Relaxed structures from a DFT study of a Si dangling bond (backed by two Si and one O) near the interface of SiO2 on Si(001) under 1.5% biaxial tension

They can include metastable forms and reference structures, such as a clean host or a free molecule. Learned potentials proposed many of the starting structures, and made any amorphous part.

A periodic cell (H11O138Si266, charge -1), relaxed in HSE06:
415
Lattice="11.0519 11.0519 0 -11.0519 11.0519 0 0.5807 0.1501 29.684" pbc="T T T"
O -8.191 8.286 0.195
O 2.868 8.317 0.194
O -2.588 2.742 0.29
O -2.606 13.785 0.304
Si 1.706 7.216 0.635
Si -7.078 9.419 0.691
Si 4.001 9.442 0.657
Si 1.326 12.322 0.733
Si -6.674 15.198 0.676
Si 4.478 15.246 0.678
Si 1.692 18.256 0.658
Si -3.451 7.478 0.824
Si -1.752 9.243 0.761
Si -3.708 12.647 0.785
Si 7.386 12.647 0.797
Si -3.372 18.62 0.753
Si -1.595 20.413 0.789
Si -1.442 3.788 0.874
Si -1.485 14.86 0.88
Si -10.266 11.63 1.085
Si 2.881 5.532 1.894
Si 5.723 8.337 1.915
Si 2.888 16.559 1.889
Si -2.571 5.571 1.995
Si -5.377 8.31 1.964
Si 0.102 8.329 1.979
Si -8.19 11.038 2.014
Si 2.876 11.061 1.995
Si -5.321 13.849 2.045
Si -2.597 16.669 1.958
Si 0.139 19.396 2.029
Si 0.162 2.625 2.099
Si -2.636 11.007 2.087
Si 8.488 11.042 2.109
Si 5.781 13.864 2.063
Si 0.066 13.688 2.175
Si 4.331 6.89 3.243
Si 1.519 4.156 3.29
Si -6.744 6.861 3.292
Si -6.752 12.426 3.306
Si 4.308 12.452 3.312
Si 1.524 15.185 3.31
Si -3.982 15.282 3.349
Si -3.95 4.216 3.408
Si -1.171 6.881 3.372
Si -9.519 9.67 3.394
Si -4.099 9.705 3.397
Si 1.483 9.699 3.351
Si 6.98 9.726 3.366
Si -1.173 17.922 3.358
Si -1.212 1.341 3.475
Si -1.271 12.329 3.494
Si 2.92 8.276 4.613
Si -8.141 13.827 4.64
Si -2.629 19.341 4.641
Si -2.601 2.775 4.738
Si -5.391 5.538 4.712
Si 0.19 5.508 4.712
Si -2.634 8.285 4.659
Si -5.424 11.088 4.74
Si 5.644 11.089 4.723
Si -2.639 13.832 4.703
Si 2.914 13.821 4.665
Si -5.396 16.604 4.687
Si 0.178 16.552 4.71
Si 2.92 19.296 4.677
Si -10.891 11.014 4.761
Si 0.146 11.007 4.787
Si -4.002 6.922 6.039
Si 1.562 6.911 6.018
Si -6.786 9.656 6.035
Si 4.26 9.669 6.008
Si -9.515 12.444 6.026
Si 1.532 12.441 6.039
Si -6.771 15.203 6.01
Si -1.222 15.177 6.038
Si 4.284 15.197 6.036
Si 1.556 17.932 6.044
Si -4.001 17.979 6.018
Si -1.257 20.695 6.041
Si -1.209 4.144 6.056
Si -1.267 9.633 6.065
Si -4.019 12.46 6.054
Si 7.039 12.463 6.056
Si -2.618 16.574 7.349
Si 0.158 2.753 7.392
Si -2.611 5.525 7.366
Si 2.921 5.531 7.379
Si -5.388 8.305 7.384
Si 0.149 8.264 7.367
Si 5.658 8.305 7.363
Si 2.894 11.046 7.37
Si -8.159 11.05 7.368
Si -2.63 11.06 7.387
Si 8.424 11.053 7.378
Si -5.395 13.84 7.375
Si 0.146 13.801 7.395
Si 5.662 13.829 7.387
Si 2.915 16.566 7.404
Si 0.141 19.315 7.359
Si 1.539 4.138 8.718
Si -1.227 6.889 8.708
Si 4.296 6.92 8.729
Si -4.021 9.691 8.73
Si 1.505 9.666 8.708
Si 7.026 9.688 8.718
Si -6.777 12.446 8.688
Si -1.244 12.426 8.744
Si 4.273 12.441 8.695
Si 9.809 12.429 8.734
Si -3.996 15.207 8.711
Si 1.531 15.177 8.732
Si 7.059 15.205 8.718
Si -1.233 17.937 8.698
Si 4.294 17.968 8.739
Si 1.504 20.716 8.7
Si -2.625 8.273 10.021
Si -5.418 11.095 10.048
Si 5.635 11.088 10.048
Si 0.142 16.557 10.05
Si -2.633 19.319 10.013
Si 0.148 5.505 10.05
Si 2.89 8.305 10.064
Si 0.142 11.033 10.073
Si -8.125 13.814 10.06
Si -2.634 13.824 10.079
Si 2.922 13.804 10.07
Si 8.421 13.821 10.08
Si -5.361 16.586 10.062
Si 5.691 16.583 10.069
Si 2.887 19.358 10.064
Si 0.139 22.084 10.063
Si -1.23 4.149 11.414
Si -3.98 6.914 11.406
Si 1.528 6.876 11.39
Si 7.069 6.912 11.406
Si -1.269 9.633 11.371
Si 9.779 9.631 11.361
Si -6.8 9.732 11.392
Si 4.252 9.728 11.395
Si -9.503 12.417 11.383
Si 1.548 12.413 11.396
Si -4.065 12.471 11.416
Si 6.986 12.468 11.415
Si -6.734 15.199 11.404
Si -1.233 15.202 11.416
Si 4.316 15.196 11.406
Si 1.525 17.928 11.388
Si 0.178 2.742 12.697
Si 2.956 5.527 12.737
Si 0.086 8.211 12.698
Si -5.395 8.342 12.663
Si 5.655 8.338 12.665
Si -2.705 11.005 12.656
Si 8.346 11.001 12.652
Si 0.174 13.795 12.701
Si 2.953 16.579 12.737
Si 0.084 19.265 12.695
Si -2.603 5.532 12.78
Si -8.158 11.084 12.81
Si 2.894 11.078 12.817
Si -5.401 13.867 12.843
Si 5.65 13.863 12.844
Si -2.606 16.584 12.782
Si -1.299 12.382 13.89
Si 9.755 12.381 13.883
Si 1.583 4.112 14.046
Si 4.333 6.989 14.036
Si 1.458 9.575 13.99
Si 1.582 15.164 14.048
Si 4.333 18.045 14.032
Si 1.459 20.631 13.985
Si -4.065 9.669 14.072
Si 6.985 9.667 14.07
Si -1.24 6.89 14.169
Si -6.787 12.488 14.223
Si 4.265 12.485 14.227
Si -3.979 15.268 14.187
Si 7.073 15.269 14.184
Si -1.241 17.942 14.168
Si -0.015 10.916 15.21
Si 11.037 10.918 15.205
Si -2.529 13.759 15.338
Si 8.523 13.756 15.331
Si 0.224 5.455 15.403
Si 2.855 8.277 15.362
Si 8.365 8.314 15.448
Si 0.224 16.508 15.403
Si 2.86 19.336 15.36
Si -5.226 5.842 15.471
Si 5.826 5.837 15.476
Si -2.685 8.315 15.45
Si -5.375 11.068 15.489
Si 5.674 11.061 15.491
Si 3.076 3.029 15.578
Si 3.073 14.079 15.579
O 1.042 0.89 15.928
O 1.043 11.942 15.928
Si -0.783 3.688 16.574
Si -0.781 14.742 16.579
Si 4.254 4.707 16.683
Si 1.803 6.638 16.711
Si 4.095 9.746 16.686
Si -6.954 9.758 16.685
Si -1.542 9.904 16.692
Si 9.51 9.904 16.685
Si -3.661 12.221 16.713
Si 7.392 12.218 16.706
Si 4.254 15.761 16.676
Si 1.807 17.693 16.704
Si 0.825 2.044 17.041
O 2.34 2.639 17.043
Si -4.048 7.234 17.047
Si 7.007 7.228 17.046
Si 0.824 13.094 17.043
O 2.339 13.691 17.046
O 3.036 5.682 17.239
O -2.586 11.074 17.219
O 8.468 11.075 17.215
O 3.037 16.736 17.233
H -7.857 10.687 17.422
H 3.197 10.67 17.434
H -1.201 4.08 17.936
O -5.968 15.111 17.929
H -1.196 15.132 17.942
O 5.087 15.113 17.921
O 1.019 7.279 17.992
O -0.933 9.107 17.993
O -4.187 13.119 17.976
O 6.866 13.119 17.966
O 1.024 18.334 17.985
O -0.931 20.159 17.983
Si 5.482 8.647 18.167
Si -5.566 8.664 18.171
O 0.328 1.277 18.373
O 0.323 12.318 18.37
Si -4.65 14.519 18.646
Si 6.402 14.517 18.637
O -3.421 4.538 18.666
O -1.405 6.561 18.744
Si -0.326 7.787 18.724
O -3.42 15.592 18.668
O -1.4 17.611 18.732
Si -0.324 18.839 18.713
Si -2.977 6.103 18.911
Si -2.97 17.155 18.912
O 6.082 9.944 18.998
O -4.961 9.952 19.017
O -6.157 7.642 19.321
O 4.903 7.63 19.327
Si 0.068 1.247 19.959
Si 0.059 12.284 19.957
O -5.109 14.197 20.146
O 5.933 14.186 20.131
O 0.104 8.266 20.209
O 0.103 19.32 20.197
O -1.534 12.215 20.306
O 9.525 12.246 20.304
O 0.75 2.584 20.529
O -3.244 6.362 20.506
Si -5.259 10.528 20.507
Si 5.782 10.53 20.482
O -10.35 10.91 20.529
O 0.708 10.905 20.532
O 4.813 11.82 20.536
O 0.721 13.63 20.527
O -3.223 17.414 20.51
O -6.212 11.83 20.565
O 3.333 13.947 20.734
O -7.693 13.962 20.788
Si -6.373 7.789 20.924
Si 4.697 7.785 20.931
Si -6.209 13.39 21.004
Si 4.816 13.381 20.97
O 1.753 4.982 21.139
O -3.84 10.976 21.112
O 7.198 11.01 21.063
O 1.755 16.025 21.088
Si 0.048 9.566 21.172
O 3.153 18.396 21.233
Si 0.026 20.623 21.153
Si 1.904 3.358 21.35
O 3.175 7.337 21.253
O -6.02 9.332 21.313
O 5.044 9.333 21.307
Si 1.892 14.405 21.32
O 9.511 9.881 21.423
Si -2.298 11.288 21.408
Si 8.739 11.301 21.375
O -1.514 9.876 21.476
O -5.409 6.825 21.783
O 5.671 6.833 21.792
Si -3.936 6.193 21.967
Si -3.91 17.245 21.975
Si 2.413 17.183 22.014
Si 2.444 6.131 22.054
O -4.024 4.637 22.435
O -3.993 15.689 22.44
O 0.816 9.242 22.548
O -5.711 13.603 22.529
O 5.286 13.608 22.5
O 0.764 20.301 22.542
O -2.206 12.048 22.818
O 8.809 12.033 22.797
O 1.664 2.9 22.873
O 3.586 5.33 22.87
O 1.672 13.961 22.851
O 3.542 16.404 22.867
O 1.319 17.79 23.026
O 1.398 6.758 23.11
O -3.175 7.033 23.127
O -3.147 18.072 23.143
Si -4.748 14.592 23.378
Si 6.255 14.586 23.354
H 2.084 3.367 23.6
H 2.088 14.436 23.575
Si 0.707 8.102 23.687
Si 0.694 19.138 23.659
O -0.831 7.781 23.984
O -0.825 18.834 24.053
Si 8.178 12.295 24.248
O 7.251 13.623 24.181
O -3.73 13.652 24.212
Si -2.832 12.302 24.274
Si 4.017 5.188 24.409
O -5.651 15.419 24.437
O 5.353 15.408 24.415
Si 3.984 16.251 24.401
Si -2.293 7.339 24.454
Si -2.29 18.368 24.489
O -3.714 10.99 24.693
O 7.33 10.967 24.698
O 4.199 6.654 25.045
O 1.408 8.612 25.035
O 1.5 19.605 24.958
O 2.8 4.332 25.06
O 2.765 15.397 25.057
O 4.193 17.703 25.055
O 9.439 12.627 25.194
O -2.18 5.959 25.303
H -8.099 10.593 25.34
O -1.575 12.567 25.258
O -2.179 16.983 25.337
O 8.134 8.526 25.386
O -2.897 8.557 25.359
O -5.421 8.894 25.447
O 5.616 8.893 25.511
H 2.888 10.614 25.495
Si -4.018 9.705 25.655
Si 7.033 9.692 25.677
O 0.769 2.811 25.826
O 0.812 13.799 25.908
Si -8.784 9.494 26.03
Si -6.353 7.746 26.141
Si 2.223 9.476 26.14
Si 4.686 7.72 26.166
Si -0.718 2.325 26.304
Si 2.058 3.648 26.329
Si -0.686 13.326 26.373
Si 2.078 14.706 26.351
O -1.509 3.7 26.696
Si -1.909 5.277 26.748
O -7.655 8.521 26.724
O -1.483 14.708 26.727
O 3.367 8.47 26.753
Si -1.934 16.277 26.777
O -7.914 13.724 27.018
O 3.223 13.795 27.037
O -4.067 10.361 27.144
O 1.182 21.172 27.053
O -5.515 6.884 27.244
O 1.19 10.065 27.249
O 7.024 10.358 27.162
O -5.682 15.169 27.189
O 5.464 15.239 27.155
O 1.648 4.849 27.313
O 5.509 6.823 27.254
O 1.627 15.906 27.318
O -0.496 1.188 27.436
O -0.684 6.108 27.443
O -0.453 12.207 27.537
O 5.439 12.53 27.503
O -0.737 17.117 27.512
O -3.291 5.424 27.571
O -5.703 12.49 27.575
O -3.346 16.372 27.559
Si 4.673 13.939 27.738
Si -6.502 13.883 27.783
Si -4.935 16.472 27.828
Si 6.172 16.551 27.824
Si 11.424 11.038 28.123
Si -4.836 11.282 28.242
Si 6.247 11.308 28.226
Si 0.612 5.601 28.292
Si 0.217 10.897 28.253
Si 0.592 16.629 28.322
O -0.893 9.881 28.873
O 10.424 10.047 28.947
O 1.448 6.788 29.012
O 5.201 10.361 29.025
O 1.415 17.817 29.049
H -3.138 18.457 29.027
H -3.159 7.389 29.075
O -5.818 10.3 29.069
O -9.61 11.756 29.095
O -3.728 12.009 29.166
O 7.328 12.01 29.193
O 0.038 4.526 29.33
O -6.784 14.245 29.339
O 4.482 14.265 29.312
H 2.484 13.389 29.433
O 0.066 15.512 29.351
O -5.206 16.388 29.425
O 5.897 16.47 29.424
O 1.037 11.382 29.553
